Relaxed structures: C2/c LuNbO4(110) on P42/mnm SnO2(100)

2 cells of LuNbO4(110) on 4 of SnO2(100), with [1-10] along [001]; the film is strained by +3.8% and −1.6% in the plane and −0.6% along its normal. The learned potential PET-MAD placed the film on the substrate, for up to three pairs of terminations. DFT then relaxed up to 6 Å on each side of the interface, with the rest of the substrate held and the rest of the film rigid, and the same atoms of each slab alone.

The interface (16 Lu, 16 Nb, 128 O and 32 Sn atoms), relaxed in r2SCAN+rVV10:
192
Lattice="-6.4097 0 0 -3.2048 -9.5039 0 0 0 51.2" pbc="T T F"
O -6.411 -7.779 6.783
O -3.206 -7.779 6.783
O -6.411 -3.027 6.783
O -3.206 -3.027 6.783
Sn -8.013 -7.183 7.817
Sn -4.808 -7.183 7.817
Sn -4.808 -2.431 7.817
Sn -1.603 -2.431 7.817
O -6.41 -6.079 8.677
O -3.205 -6.079 8.677
O -6.41 -1.327 8.677
O -3.205 -1.327 8.677
O -8.013 -8.531 9.334
O -4.809 -8.531 9.334
O -4.809 -3.779 9.334
O -1.604 -3.779 9.334
Sn -6.411 -9.499 10.219
Sn -3.206 -9.499 10.219
Sn -6.411 -4.747 10.219
Sn -3.206 -4.747 10.219
O -8.013 -5.681 11.127
O -4.809 -5.681 11.127
O -4.809 -0.93 11.127
O -1.604 -0.93 11.127
O -6.41 -8.053 11.678
O -3.205 -8.053 11.678
O -6.41 -3.301 11.678
O -3.205 -3.301 11.678
Sn -8.012 -7.128 12.591
Sn -4.807 -7.128 12.591
Sn -4.807 -2.376 12.591
Sn -1.602 -2.376 12.591
O -6.41 -6.204 13.515
O -3.205 -6.204 13.515
O -6.41 -1.452 13.515
O -3.205 -1.452 13.515
O -8.012 -8.58 14.044
O -4.807 -8.58 14.044
O -4.807 -3.828 14.044
O -1.602 -3.828 14.044
Sn -6.41 -4.752 14.967
Sn -3.205 -4.752 14.967
Sn -3.205 0 14.967
Sn 0 0 14.967
O -8.012 -5.676 15.891
O -4.807 -5.676 15.891
O -4.807 -0.923 15.891
O -1.602 -0.923 15.891
O -6.41 -8.052 16.419
O -3.205 -8.052 16.419
O -6.41 -3.3 16.419
O -3.205 -3.3 16.419
Sn -8.012 -7.128 17.343
Sn -4.807 -7.128 17.343
Sn -4.807 -2.376 17.343
Sn -1.602 -2.376 17.343
O -6.41 -6.204 18.267
O -3.205 -6.204 18.267
O -6.41 -1.452 18.267
O -3.205 -1.452 18.267
O -8.012 -8.58 18.796
O -4.807 -8.58 18.796
O -4.807 -3.828 18.796
O -1.602 -3.828 18.796
Sn -6.41 -4.752 19.719
Sn -3.205 -4.752 19.719
Sn -3.205 0 19.719
Sn 0 0 19.719
O -8.028 -5.694 20.616
O -4.798 -5.706 20.598
O -4.809 -0.945 20.61
O -1.595 -0.943 20.602
O -6.426 -8.101 21.215
O -3.194 -8.086 21.212
O -6.406 -3.356 21.245
O -3.206 -3.307 21.189
Sn -8.04 -7.111 22.107
Sn -4.803 -7.128 22.076
Sn -4.777 -2.348 22.106
Sn -1.613 -2.35 22.089
O -6.418 -6.115 22.807
O -6.396 -1.371 22.901
O -3.175 -1.32 22.947
O -3.248 -6.121 23.004
O -4.732 -8.468 23.631
O -7.965 -8.41 23.729
O -4.814 -3.702 23.659
O -1.707 -3.645 23.677
Sn -6.501 -4.736 24.226
Sn -6.325 -0.045 24.408
Sn -6.306 -9.491 24.547
Sn -3.327 -4.834 24.668
O -7.956 -5.706 25.212
O -4.74 -1.056 25.187
O -5.154 -5.706 25.346
O -1.425 -0.906 25.393
O -6.044 -8.566 26.362
O -3.6 -3.837 26.464
Lu -6.751 -6.478 26.965
Lu -5.082 -1.731 27.181
O -9.243 -9.236 27.26
O -2.6 -6.656 27.405
O -0.751 -1.982 27.631
Nb -1.727 -0.354 27.571
O -7.559 -4.576 27.704
Nb -3.387 -5.062 27.962
O -5.053 -5.89 28.249
O -3.292 -1.21 28.187
O -7.029 -7.666 28.763
O -5.133 -3.171 28.766
Nb -8.777 -8.271 28.943
O -4.584 -8.896 29.157
Nb -6.955 -3.583 29.179
O -2.881 -4.263 29.597
O -3.156 -6.932 30.019
O -5.325 -0.313 30.001
O -1.466 -2.23 30.134
Lu -5.425 -6.94 30.217
Lu -3.697 -2.237 30.25
O -6.754 -5.058 30.329
O -7.243 -7.477 31.402
O -5.581 -2.685 31.388
Lu -0.617 -0.749 31.447
Lu -2.236 -5.507 31.451
O -2.962 -0.869 31.797
O -4.563 -5.65 31.852
O -4.778 -8.238 32.119
O -3.175 -3.486 32.119
Nb -7.002 -8.848 32.597
Nb -5.4 -4.096 32.597
O -8.714 -9.484 32.933
O -7.111 -4.732 32.933
O -2.543 -6.59 33.33
O -0.94 -1.838 33.33
Nb -4.255 -7.216 33.666
Nb -2.653 -2.465 33.666
O -6.483 -7.833 34.147
O -4.881 -3.081 34.147
O -5.084 -5.68 34.462
O -3.482 -0.928 34.462
Lu -7.412 -5.828 34.833
Lu -5.81 -1.076 34.833
O -4.032 -8.602 34.878
O -2.43 -3.85 34.878
Lu -5.865 -9.081 36.044
O -2.838 -6.309 35.995
Lu -4.263 -4.329 36.044
O -1.235 -1.557 35.995
O -8.194 -9.233 36.423
O -6.591 -4.481 36.423
O -6.795 -7.079 36.732
O -5.193 -2.327 36.732
Nb -2.61 -7.689 37.21
Nb -1.008 -2.937 37.21
O -4.321 -8.325 37.546
O -2.719 -3.573 37.546
O -4.56 -5.431 37.943
O -2.957 -0.68 37.943
Nb -6.272 -6.058 38.28
Nb -4.67 -1.306 38.28
O -8.5 -6.674 38.76
O -6.898 -1.922 38.76
O -8.704 -9.273 39.076
O -7.101 -4.521 39.076
O -6.062 -7.477 39.437
O -4.46 -2.725 39.437
Lu -4.621 -9.387 39.463
Lu -3.019 -4.635 39.463
Lu -7.911 -7.936 40.663
O -4.847 -5.13 40.666
Lu -6.308 -3.184 40.663
O -3.244 -0.379 40.666
O -3.774 -8.029 41.011
O -2.171 -3.277 41.011
O -2.377 -5.929 41.505
O -0.775 -1.177 41.505
Nb -4.509 -6.487 41.888
Nb -2.907 -1.735 41.888
O -6.293 -7.1 42.054
O -4.691 -2.348 42.054
O -8.254 -8.883 42.722
O -6.652 -4.131 42.722
Nb -1.935 -4.925 43.12
Nb -0.333 -0.173 43.12
O -4.112 -5.399 43.401
O -2.51 -0.647 43.401
O -4.38 -8.063 43.736
O -2.777 -3.311 43.736
Lu -6.583 -8.1 43.807
Lu -4.981 -3.348 43.807
O -7.719 -6.179 44.313
O -6.117 -1.427 44.313

The strained slab of C2/c LuNbO4(110) alone (16 Lu, 16 Nb and 64 O atoms), relaxed in r2SCAN+rVV10:
96
Lattice="-6.4097 0 0 -3.2048 -9.5039 0 0 0 32" pbc="T T F"
O -5.534 -8.702 7.213
O -3.931 -3.95 7.213
Lu -6.693 -6.776 7.696
Lu -5.09 -2.025 7.696
O -2.467 -6.835 7.779
O -0.865 -2.083 7.779
O -9.156 -9.495 8.101
O -7.553 -4.743 8.101
Nb -3.32 -5.21 8.402
Nb -1.717 -0.458 8.402
O -5.024 -6.012 8.761
O -3.421 -1.26 8.761
O -6.964 -7.772 9.434
O -5.361 -3.021 9.434
Nb -8.754 -8.384 9.601
Nb -7.151 -3.633 9.601
O -4.479 -8.941 9.999
O -2.877 -4.189 9.999
O -3.092 -6.829 10.454
O -1.49 -2.077 10.454
Lu -5.361 -6.946 10.811
O -6.807 -5.007 10.812
Lu -3.759 -2.194 10.811
O -5.205 -0.255 10.812
O -7.217 -7.402 12.009
Lu -2.237 -5.494 12.002
O -5.614 -2.65 12.009
Lu -0.635 -0.742 12.002
O -4.55 -5.62 12.379
O -2.947 -0.868 12.379
O -4.779 -8.216 12.682
O -3.177 -3.465 12.682
Nb -7.004 -8.827 13.16
Nb -5.401 -4.075 13.16
O -8.715 -9.463 13.496
O -7.113 -4.711 13.496
O -2.544 -6.569 13.893
O -0.942 -1.817 13.893
Nb -4.256 -7.195 14.229
Nb -2.654 -2.443 14.229
O -6.484 -7.812 14.709
O -4.882 -3.06 14.709
O -5.085 -5.659 15.025
O -3.483 -0.907 15.025
O -4.034 -8.581 15.441
Lu -7.414 -5.806 15.396
O -2.431 -3.829 15.441
Lu -5.811 -1.055 15.396
Lu -5.866 -9.059 16.607
O -2.839 -6.288 16.558
Lu -4.264 -4.308 16.607
O -1.237 -1.536 16.558
O -8.195 -9.211 16.986
O -6.593 -4.46 16.986
O -6.796 -7.058 17.295
O -5.194 -2.306 17.295
Nb -2.611 -7.668 17.773
Nb -1.009 -2.916 17.773
O -4.323 -8.304 18.109
O -2.72 -3.552 18.109
O -4.561 -5.41 18.506
O -2.959 -0.658 18.506
Nb -6.274 -6.037 18.843
Nb -4.671 -1.285 18.843
O -8.502 -6.653 19.323
O -6.899 -1.901 19.323
O -8.705 -9.252 19.638
O -7.103 -4.5 19.638
Lu -4.623 -9.366 20.025
O -6.063 -7.456 20
Lu -3.02 -4.614 20.025
O -4.461 -2.704 20
Lu -7.912 -7.915 21.226
O -4.848 -5.109 21.23
Lu -6.309 -3.163 21.226
O -3.246 -0.357 21.23
O -3.775 -8.008 21.574
O -2.172 -3.256 21.574
O -2.379 -5.907 22.068
O -0.776 -1.156 22.068
Nb -4.51 -6.466 22.451
Nb -2.908 -1.714 22.451
O -6.294 -7.079 22.617
O -4.692 -2.327 22.617
O -8.255 -8.862 23.285
O -6.653 -4.11 23.285
Nb -1.936 -4.904 23.683
Nb -0.334 -0.152 23.683
O -4.114 -5.378 23.964
O -2.511 -0.626 23.964
O -4.381 -8.042 24.299
O -2.779 -3.29 24.299
Lu -6.584 -8.078 24.37
Lu -4.982 -3.326 24.37
O -7.721 -6.158 24.876
O -6.118 -1.406 24.876
